Relaxed structures from a DFT study of SiH2Cl adsorbed on Si-terminated NbSi2(10-12)

They can include metastable forms and reference structures, such as a clean host or a free molecule. Learned potentials proposed many of the starting structures, and made any amorphous part.

A slab (ClH2Nb27Si61), relaxed in rev-vdW-DF2 with the first 45 atoms held:
91
Lattice="14.3393 0 0 -4.658 10.7008 0 0 0 22.5" pbc="T T F"
Si 10.837 1.617 6
Si 6.56 2.243 6.037
Si -0.275 5.184 6
Si 9.787 5.81 6.037
Si 2.952 8.751 6
Si -1.325 9.377 6.037
Si 13.782 0.504 6.487
Si 2.67 4.071 6.487
Si 5.897 7.638 6.487
Nb 8.364 0.541 6.881
Si 4.105 1.081 6.863
Nb 11.592 4.108 6.881
Si 7.332 4.648 6.863
Nb 0.479 7.674 6.881
Si 10.559 8.215 6.863
Nb 0.284 2.986 7.313
Nb 3.511 6.553 7.313
Nb 6.738 10.12 7.313
Nb 1.702 0.082 7.744
Nb 4.929 3.648 7.744
Nb 8.156 7.215 7.744
Si 9.119 3.031 7.763
Si -1.993 6.598 7.763
Si 1.234 10.165 7.763
Si 12.238 1.901 8.138
Si 1.126 5.468 8.138
Si 4.353 9.035 8.138
Si 6.803 2.023 8.588
Si 2.526 2.649 8.626
Si 10.03 5.59 8.588
Si 5.753 6.216 8.626
Si -1.082 9.157 8.588
Si 8.981 9.783 8.626
Si 9.748 0.911 9.076
Si -1.364 4.478 9.076
Si 1.863 8.045 9.076
Nb 4.331 0.947 9.47
Si 0.071 1.487 9.451
Nb 7.558 4.514 9.47
Si 3.298 5.054 9.451
Nb 10.785 8.081 9.47
Si 6.525 8.621 9.451
Nb 10.589 3.393 9.901
Nb -0.523 6.96 9.901
Nb 2.704 10.526 9.901
Nb 12.003 0.496 10.307
Si 5.096 3.438 10.317
Nb 0.901 4.054 10.305
Si 8.31 6.992 10.321
Nb 4.12 7.625 10.307
Si -2.795 10.562 10.339
Si 8.22 2.303 10.71
Si 11.448 5.87 10.709
Si 0.332 9.44 10.719
Si 12.829 3.073 11.183
Si 1.716 6.638 11.18
Si 9.172 9.552 11.213
Si 4.951 10.203 11.174
Si 2.725 2.414 11.306
Si 5.951 5.998 11.254
Si 8.942 4.898 11.707
Si -2.181 8.462 11.715
Si 5.675 1.322 11.754
Nb 0.29 1.382 12.029
Nb 3.523 4.968 12.026
Nb 6.764 8.518 12.034
Si 10.467 1.898 12.212
Si -0.658 5.462 12.205
Si 2.598 9.015 12.188
Nb 6.604 3.772 12.397
Nb 9.81 7.336 12.407
Nb 3.343 0.18 12.486
Si 12.267 0.231 12.947
Nb 7.962 0.885 12.861
Si 1.13 3.791 12.939
Nb 11.194 4.456 12.866
Nb 0.083 8.006 12.866
Si 4.396 7.356 12.95
Si 4.248 2.766 13.235
Si 7.424 6.203 13.205
Si -3.774 9.766 13.196
Si 12.805 2.599 13.582
Si 8.924 3.289 13.591
Si 1.698 6.165 13.579
Si -2.19 6.856 13.602
Si 4.936 9.742 13.569
Si 1.099 10.352 13.592
H 2.911 0.075 14.456
Si 3.5 1.447 15.006
H 4.503 1.04 16.025
Cl 1.861 2.198 16.054

A slab (ClH2Nb27Si61), relaxed in rev-vdW-DF2 with the first 45 atoms held:
91
Lattice="14.3393 0 0 -4.658 10.7008 0 0 0 22.5" pbc="T T F"
Si 10.837 1.617 6
Si 6.56 2.243 6.037
Si -0.275 5.184 6
Si 9.787 5.81 6.037
Si 2.952 8.751 6
Si -1.325 9.377 6.037
Si 13.782 0.504 6.487
Si 2.67 4.071 6.487
Si 5.897 7.638 6.487
Nb 8.364 0.541 6.881
Si 4.105 1.081 6.863
Nb 11.592 4.108 6.881
Si 7.332 4.648 6.863
Nb 0.479 7.674 6.881
Si 10.559 8.215 6.863
Nb 0.284 2.986 7.313
Nb 3.511 6.553 7.313
Nb 6.738 10.12 7.313
Nb 1.702 0.082 7.744
Nb 4.929 3.648 7.744
Nb 8.156 7.215 7.744
Si 9.119 3.031 7.763
Si -1.993 6.598 7.763
Si 1.234 10.165 7.763
Si 12.238 1.901 8.138
Si 1.126 5.468 8.138
Si 4.353 9.035 8.138
Si 6.803 2.023 8.588
Si 2.526 2.649 8.626
Si 10.03 5.59 8.588
Si 5.753 6.216 8.626
Si -1.082 9.157 8.588
Si 8.981 9.783 8.626
Si 9.748 0.911 9.076
Si -1.364 4.478 9.076
Si 1.863 8.045 9.076
Nb 4.331 0.947 9.47
Si 0.071 1.487 9.451
Nb 7.558 4.514 9.47
Si 3.298 5.054 9.451
Nb 10.785 8.081 9.47
Si 6.525 8.621 9.451
Nb 10.589 3.393 9.901
Nb -0.523 6.96 9.901
Nb 2.704 10.526 9.901
Nb 12.002 0.489 10.307
Si 5.102 3.432 10.317
Nb 0.903 4.054 10.344
Si 8.305 6.989 10.318
Nb 4.119 7.62 10.303
Si -2.809 10.569 10.347
Si 8.217 2.301 10.71
Si 11.453 5.862 10.706
Si 0.342 9.436 10.718
Si 2.797 2.445 11.179
Si 12.846 3.071 11.201
Si 1.708 6.637 11.191
Si 9.152 9.548 11.237
Si 4.944 10.185 11.17
Si 5.965 5.998 11.252
Si 5.685 1.306 11.746
Si 8.933 4.886 11.704
Si -2.149 8.434 11.683
Nb 3.547 4.983 12.015
Nb 6.753 8.506 12.038
Nb 0.314 1.366 12.186
Si 10.447 1.903 12.191
Si -0.661 5.453 12.226
Si 2.582 9.028 12.206
Nb 6.594 3.764 12.409
Nb 9.812 7.313 12.393
Nb 3.319 0.216 12.48
Si 12.207 0.219 12.944
Nb 7.958 0.881 12.862
Nb 11.182 4.448 12.868
Si 4.377 7.38 12.94
Nb 0.089 8.015 12.874
Si 1.224 3.922 12.969
Si 4.204 2.759 13.206
Si 7.426 6.19 13.215
Si -3.723 9.643 13.187
Si 12.707 2.553 13.607
Si 8.914 3.284 13.598
Si 1.78 6.247 13.617
Si -2.186 6.844 13.604
Si 4.936 9.75 13.57
Si 1.062 10.389 13.618
H 0.5 1.154 14.043
Si 2.092 1.825 14.105
H 2.724 0.218 14.302
Cl 1.907 2.151 16.151

A slab (ClH2Nb27Si61), relaxed in rev-vdW-DF2 with the first 45 atoms held:
91
Lattice="14.3393 0 0 -4.658 10.7008 0 0 0 22.5" pbc="T T F"
Si 10.837 1.617 6
Si 6.56 2.243 6.037
Si -0.275 5.184 6
Si 9.787 5.81 6.037
Si 2.952 8.751 6
Si -1.325 9.377 6.037
Si 13.782 0.504 6.487
Si 2.67 4.071 6.487
Si 5.897 7.638 6.487
Nb 8.364 0.541 6.881
Si 4.105 1.081 6.863
Nb 11.592 4.108 6.881
Si 7.332 4.648 6.863
Nb 0.479 7.674 6.881
Si 10.559 8.215 6.863
Nb 0.284 2.986 7.313
Nb 3.511 6.553 7.313
Nb 6.738 10.12 7.313
Nb 1.702 0.082 7.744
Nb 4.929 3.648 7.744
Nb 8.156 7.215 7.744
Si 9.119 3.031 7.763
Si -1.993 6.598 7.763
Si 1.234 10.165 7.763
Si 12.238 1.901 8.138
Si 1.126 5.468 8.138
Si 4.353 9.035 8.138
Si 6.803 2.023 8.588
Si 2.526 2.649 8.626
Si 10.03 5.59 8.588
Si 5.753 6.216 8.626
Si -1.082 9.157 8.588
Si 8.981 9.783 8.626
Si 9.748 0.911 9.076
Si -1.364 4.478 9.076
Si 1.863 8.045 9.076
Nb 4.331 0.947 9.47
Si 0.071 1.487 9.451
Nb 7.558 4.514 9.47
Si 3.298 5.054 9.451
Nb 10.785 8.081 9.47
Si 6.525 8.621 9.451
Nb 10.589 3.393 9.901
Nb -0.523 6.96 9.901
Nb 2.704 10.526 9.901
Nb 12.003 0.495 10.307
Si 5.098 3.438 10.316
Nb 0.9 4.053 10.309
Si 8.311 6.992 10.32
Nb 4.12 7.624 10.305
Si -2.796 10.561 10.339
Si 8.219 2.303 10.709
Si 11.449 5.87 10.71
Si 0.332 9.442 10.719
Si 12.83 3.074 11.187
Si 1.715 6.64 11.179
Si 9.172 9.553 11.214
Si 4.951 10.203 11.176
Si 2.729 2.415 11.296
Si 5.954 5.999 11.252
Si 8.941 4.898 11.708
Si -2.181 8.462 11.716
Si 5.674 1.323 11.763
Nb 0.292 1.382 12.034
Nb 3.526 4.974 12.022
Nb 6.764 8.518 12.033
Si 10.465 1.898 12.21
Si -0.656 5.462 12.208
Si 2.602 9.012 12.182
Nb 6.604 3.772 12.397
Nb 9.81 7.337 12.406
Nb 3.343 0.177 12.478
Si 12.266 0.222 12.946
Nb 7.963 0.884 12.861
Si 1.147 3.793 12.943
Nb 11.194 4.455 12.867
Si 4.395 7.359 12.949
Nb 0.082 8.006 12.867
Si 4.23 2.775 13.227
Si 7.422 6.202 13.207
Si -3.771 9.765 13.195
Si 12.778 2.578 13.582
Si 8.922 3.288 13.591
Si 1.701 6.168 13.578
Si -2.19 6.855 13.601
Si 4.933 9.739 13.573
Si 1.105 10.341 13.59
H 2.888 0.102 14.445
Si 3.324 1.537 14.973
H 2.072 2.03 15.611
Cl 4.655 1.107 16.509

A slab (ClH2Nb27Si61), relaxed in rev-vdW-DF2 with the first 45 atoms held:
91
Lattice="14.3393 0 0 -4.658 10.7008 0 0 0 22.5" pbc="T T F"
Si 10.837 1.617 6
Si 6.56 2.243 6.037
Si -0.275 5.184 6
Si 9.787 5.81 6.037
Si 2.952 8.751 6
Si -1.325 9.377 6.037
Si 13.782 0.504 6.487
Si 2.67 4.071 6.487
Si 5.897 7.638 6.487
Nb 8.364 0.541 6.881
Si 4.105 1.081 6.863
Nb 11.592 4.108 6.881
Si 7.332 4.648 6.863
Nb 0.479 7.674 6.881
Si 10.559 8.215 6.863
Nb 0.284 2.986 7.313
Nb 3.511 6.553 7.313
Nb 6.738 10.12 7.313
Nb 1.702 0.082 7.744
Nb 4.929 3.648 7.744
Nb 8.156 7.215 7.744
Si 9.119 3.031 7.763
Si -1.993 6.598 7.763
Si 1.234 10.165 7.763
Si 12.238 1.901 8.138
Si 1.126 5.468 8.138
Si 4.353 9.035 8.138
Si 6.803 2.023 8.588
Si 2.526 2.649 8.626
Si 10.03 5.59 8.588
Si 5.753 6.216 8.626
Si -1.082 9.157 8.588
Si 8.981 9.783 8.626
Si 9.748 0.911 9.076
Si -1.364 4.478 9.076
Si 1.863 8.045 9.076
Nb 4.331 0.947 9.47
Si 0.071 1.487 9.451
Nb 7.558 4.514 9.47
Si 3.298 5.054 9.451
Nb 10.785 8.081 9.47
Si 6.525 8.621 9.451
Nb 10.589 3.393 9.901
Nb -0.523 6.96 9.901
Nb 2.704 10.526 9.901
Nb 12.007 0.49 10.312
Si 5.08 3.418 10.324
Nb 0.895 4.057 10.308
Si 8.325 6.998 10.345
Nb 4.117 7.632 10.306
Si -2.8 10.559 10.326
Si 8.219 2.302 10.714
Si 11.436 5.879 10.732
Si 0.333 9.44 10.706
Si 12.846 3.045 11.16
Si 5.937 5.981 11.187
Si 1.728 6.633 11.173
Si 9.168 9.536 11.249
Si 4.944 10.202 11.185
Si 2.728 2.427 11.258
Si 5.703 1.324 11.713
Si 8.918 4.898 11.684
Si -2.183 8.449 11.712
Nb 0.307 1.379 12.04
Nb 3.535 4.946 12.035
Nb 6.745 8.519 12.034
Si 10.488 1.873 12.216
Si -0.631 5.436 12.176
Si 2.579 9.03 12.209
Nb 3.357 0.197 12.416
Nb 6.573 3.777 12.416
Nb 9.814 7.308 12.529
Nb 7.959 0.865 12.868
Si 1.163 3.805 12.948
Nb 11.162 4.467 12.886
Si 4.388 7.346 12.942
Nb 0.097 8.021 12.856
Si 12.279 0.207 12.961
Si 4.198 2.639 13.214
Si 7.271 6.233 13.181
Si -3.692 9.81 13.179
Si 8.904 3.225 13.526
Si 12.807 2.609 13.566
Si 1.729 6.187 13.575
Si -2.067 6.835 13.582
Si 4.892 9.704 13.583
Si 1.035 10.428 13.607
H 9.588 7.299 14.472
Si 9.87 5.729 14.837
H 8.557 5.455 15.512
Cl 11.114 6.042 16.518

A slab (ClH2Nb27Si61), relaxed in rev-vdW-DF2 with the first 45 atoms held:
91
Lattice="14.3393 0 0 -4.658 10.7008 0 0 0 22.5" pbc="T T F"
Si 10.837 1.617 6
Si 6.56 2.243 6.037
Si -0.275 5.184 6
Si 9.787 5.81 6.037
Si 2.952 8.751 6
Si -1.325 9.377 6.037
Si 13.782 0.504 6.487
Si 2.67 4.071 6.487
Si 5.897 7.638 6.487
Nb 8.364 0.541 6.881
Si 4.105 1.081 6.863
Nb 11.592 4.108 6.881
Si 7.332 4.648 6.863
Nb 0.479 7.674 6.881
Si 10.559 8.215 6.863
Nb 0.284 2.986 7.313
Nb 3.511 6.553 7.313
Nb 6.738 10.12 7.313
Nb 1.702 0.082 7.744
Nb 4.929 3.648 7.744
Nb 8.156 7.215 7.744
Si 9.119 3.031 7.763
Si -1.993 6.598 7.763
Si 1.234 10.165 7.763
Si 12.238 1.901 8.138
Si 1.126 5.468 8.138
Si 4.353 9.035 8.138
Si 6.803 2.023 8.588
Si 2.526 2.649 8.626
Si 10.03 5.59 8.588
Si 5.753 6.216 8.626
Si -1.082 9.157 8.588
Si 8.981 9.783 8.626
Si 9.748 0.911 9.076
Si -1.364 4.478 9.076
Si 1.863 8.045 9.076
Nb 4.331 0.947 9.47
Si 0.071 1.487 9.451
Nb 7.558 4.514 9.47
Si 3.298 5.054 9.451
Nb 10.785 8.081 9.47
Si 6.525 8.621 9.451
Nb 10.589 3.393 9.901
Nb -0.523 6.96 9.901
Nb 2.704 10.526 9.901
Nb 12.009 0.497 10.315
Si 5.083 3.419 10.319
Nb 0.897 4.049 10.307
Si 8.312 6.992 10.327
Nb 4.117 7.629 10.302
Si -2.803 10.569 10.319
Si 8.216 2.31 10.708
Si 11.434 5.848 10.741
Si 0.341 9.445 10.699
Si 12.83 3.077 11.191
Si 5.943 5.982 11.192
Si 1.737 6.631 11.169
Si 9.192 9.557 11.244
Si 4.952 10.202 11.178
Si 2.734 2.428 11.252
Si 5.704 1.329 11.71
Si 8.929 4.912 11.732
Si -2.18 8.486 11.698
Nb 0.312 1.384 12.039
Nb 3.544 4.946 12.036
Nb 6.752 8.513 12.03
Si 10.483 1.872 12.197
Si -0.592 5.419 12.199
Si 2.597 9.026 12.204
Nb 3.359 0.205 12.415
Nb 6.581 3.774 12.409
Nb 9.791 7.357 12.473
Nb 0.125 8.04 12.833
Nb 7.963 0.867 12.854
Si 4.407 7.34 12.938
Si 12.282 0.187 12.957
Si 1.2 3.783 12.953
Nb 11.19 4.45 12.952
Si 4.194 2.635 13.221
Si 7.27 6.213 13.204
Si -3.69 9.815 13.22
Si 8.9 3.207 13.53
Si -2.064 6.878 13.501
Si 12.804 2.55 13.571
Si 1.726 6.181 13.566
Si 4.884 9.699 13.574
Si 1.045 10.419 13.591
H 9.185 7.019 14.338
Si 10.612 7.214 15.028
Cl 10.728 5.109 15.657
H 10.382 7.991 16.278
